Relaxed structures from a DFT study of gaseous GeMe3(OSiH3); name: trimethyl(siloxy)germane

They can include metastable forms and fragments. An ion may have rearranged or come apart. Learned potentials proposed many of the starting structures.

The neutral form of GeMe3(OSiH3) (3 C, 1 Ge, 12 H, 1 O and 1 Si atoms, singlet), relaxed in ωB97X-D3(BJ):
18
pbc="F F F"
Ge 0.413 -0.275 -0.089
C 0.26 -0.051 1.838
H 1.249 -0.128 2.315
H -0.163 0.935 2.08
H -0.393 -0.826 2.265
C 1.439 1.159 -0.904
H 0.989 2.133 -0.661
H 2.477 1.153 -0.536
H 1.455 1.042 -1.997
C 1.051 -2.035 -0.591
H 2.081 -2.191 -0.237
H 1.035 -2.145 -1.685
H 0.408 -2.812 -0.152
Si -2.468 0.813 -0.325
O -1.248 -0.169 -0.768
H -1.972 2.194 -0.045
H -3.142 0.325 0.912
H -3.47 0.877 -1.42

The cation of GeMe3(OSiH3) (3 C, 1 Ge, 12 H, 1 O and 1 Si atoms, charge +1, doublet), relaxed in ωB97X-D3(BJ):
18
pbc="F F F"
Ge 0.067 -0.259 0.51
C 0.181 0.029 2.399
H 1.208 -0.126 2.76
H -0.167 1.041 2.646
H -0.484 -0.705 2.884
C 1.486 1.38 -0.222
H 0.999 2.246 0.239
H 2.404 0.999 0.243
H 1.373 1.254 -1.304
C 0.77 -1.773 -0.435
H 1.783 -2.008 -0.08
H 0.78 -1.59 -1.518
H 0.109 -2.63 -0.227
Si -2.143 0.428 -1.641
O -1.355 0.448 -0.156
H -1.729 -0.806 -2.354
H -1.692 1.628 -2.382
H -3.59 0.446 -1.361

The neutral form of GeMe2(OSiH3) (2 C, 1 Ge, 9 H, 1 O and 1 Si atoms, doublet), relaxed in ωB97X-D3(BJ):
14
pbc="F F F"
Ge -0.402 -0.569 0.53
C 0.148 -0.149 2.358
H 0.543 0.879 2.376
H -0.709 -0.219 3.044
H 0.936 -0.838 2.693
C -1.728 0.705 -0.151
H -1.311 1.722 -0.064
H -1.96 0.505 -1.207
H -2.655 0.644 0.438
Si 1.429 -0.542 -2.018
O 1.09 -0.316 -0.437
H 0.266 -0.171 -2.876
H 2.587 0.312 -2.386
H 1.769 -1.964 -2.3

The cation of GeMe2(OSiH3) (2 C, 1 Ge, 9 H, 1 O and 1 Si atoms, charge +1, singlet), relaxed in ωB97X-D3(BJ):
14
pbc="F F F"
Ge -0.19 0.047 0.583
C 0.213 -0.13 2.433
H 0.692 0.806 2.769
H -0.706 -0.285 3.016
H 0.919 -0.96 2.575
C -1.758 0.76 -0.233
H -1.702 1.861 -0.18
H -1.82 0.451 -1.285
H -2.648 0.433 0.324
Si 1.424 -0.606 -2.085
O 1.067 -0.477 -0.43
H 0.222 -0.143 -2.82
H 2.583 0.273 -2.328
H 1.705 -2.031 -2.338

The anion of GeMe2(OSiH3) (2 C, 1 Ge, 9 H, 1 O and 1 Si atoms, charge -1, singlet), relaxed in ωB97X-D3(BJ):
14
pbc="F F F"
Ge -0.659 -0.687 0.206
C 0.076 -0.269 2.045
H 0.453 0.769 2.084
H -0.721 -0.384 2.803
H 0.9 -0.952 2.312
C -1.839 0.954 0.091
H -1.262 1.863 0.338
H -2.264 1.071 -0.921
H -2.68 0.864 0.804
Si 1.569 -0.644 -1.922
O 0.822 0.13 -0.735
H 0.704 -0.982 -3.103
H 2.68 0.204 -2.477
H 2.221 -1.938 -1.525
